Relaxed surfaces of Sn4AsP3 (P-3)

Miller indices refer to the conventional cell with roughly a = 8.9 Å, c = 6.1 Å. A slab's termination, or an adsorbate's site, needn't be the most stable one. Unless it was free, the lattice is the bulk crystal's, which may come from another functional.

A (0001) slab (4 As, 12 P and 16 Sn atoms), relaxed in r2SCAN+rVV10:
32
Lattice="8.906 0 0 -4.453 7.7128 0 0 0 24.06" pbc="T T F"
Sn 2.379 1.268 7.1
Sn 6.619 1.426 7.1
Sn 4.362 5.019 7.1
Sn 0 5.142 7.136
As 0 0 7.643
P -1.306 3.352 8.616
P 2.203 4.906 8.616
P -0.897 7.168 8.616
P 5.341 0.539 9.262
P 2.249 2.817 9.262
P 5.768 4.356 9.262
As 0 0 10.057
Sn 0.103 2.609 10.764
Sn 4.453 2.571 10.772
Sn -2.245 6.319 10.764
Sn 2.142 6.497 10.764
Sn 2.311 1.215 13.296
Sn 6.698 1.394 13.296
Sn 0 5.142 13.288
Sn 4.35 5.103 13.296
As 0 0 14.003
P -1.315 3.357 14.798
P 2.204 4.896 14.798
P -0.888 7.173 14.798
P 5.35 0.545 15.444
P 2.25 2.807 15.444
P 5.759 4.361 15.444
As 0 0 16.417
Sn 4.453 2.571 16.924
Sn 0.091 2.694 16.96
Sn -2.166 6.287 16.96
Sn 2.074 6.445 16.96
